Relaxed crystal structures

Ba2LaCuTiO7 (I4mm), relaxed in r2SCAN:
{"group": "I4mm", "cell": {"a": 3.948, "c": 21.063}, "sites": [["Ba", "2a", 0, 0, 0.3192], ["La", "2a", 0, 0, 0.491], ["Ba", "2a", 0, 0, 0.6834], ["Cu", "2a", 0, 0, 0.9038], ["Ti", "2a", 0, 0, 0.0901], ["O", "2a", 0, 0, -0.0018], ["O", "2a", 0, 0, 0.1817], ["O", "2a", 0, 0, 0.8081], ["O", "4b", 0, 0.5, 0.0861], ["O", "4b", 0, 0.5, 0.9122]]}

Ba2LaCuZrO7 (I4mm), relaxed in r2SCAN:
{"group": "I4mm", "cell": {"a": 4.096, "c": 20.788}, "sites": [["La", "2a", 0, 0, 0.32], ["Ba", "2a", 0, 0, 0.4891], ["Ba", "2a", 0, 0, 0.6872], ["Cu", "2a", 0, 0, 0.8978], ["Zr", "2a", 0, 0, 0.0921], ["O", "2a", 0, 0, -0.0064], ["O", "2a", 0, 0, 0.2033], ["O", "2a", 0, 0, 0.8058], ["O", "4b", 0, 0.5, 0.0963], ["O", "4b", 0, 0.5, 0.8926]]}

K2LaCuNbO7 (I4mm), relaxed in r2SCAN:
{"group": "I4mm", "cell": {"a": 3.943, "c": 21.247}, "sites": [["K", "2a", 0, 0, 0.3184], ["La", "2a", 0, 0, 0.4864], ["K", "2a", 0, 0, 0.7009], ["Cu", "2a", 0, 0, 0.9044], ["Nb", "2a", 0, 0, 0.0959], ["O", "2a", 0, 0, -0.0049], ["O", "2a", 0, 0, 0.1815], ["O", "2a", 0, 0, 0.8202], ["O", "4b", 0, 0.5, 0.0838], ["O", "4b", 0, 0.5, 0.9147]]}

Ba2LaCuInO7 (I4mm), relaxed in r2SCAN:
{"group": "I4mm", "cell": {"a": 4.081, "c": 20.858}, "sites": [["La", "2a", 0, 0, 0.3317], ["Ba", "2a", 0, 0, 0.5063], ["Ba", "2a", 0, 0, 0.6971], ["Cu", "2a", 0, 0, 0.9096], ["In", "2a", 0, 0, 0.1079], ["O", "2a", 0, 0, -0.0022], ["O", "2a", 0, 0, 0.2209], ["O", "2a", 0, 0, 0.8198], ["O", "4b", 0, 0.5, 0.1059], ["O", "4b", 0, 0.5, 0.904]]}
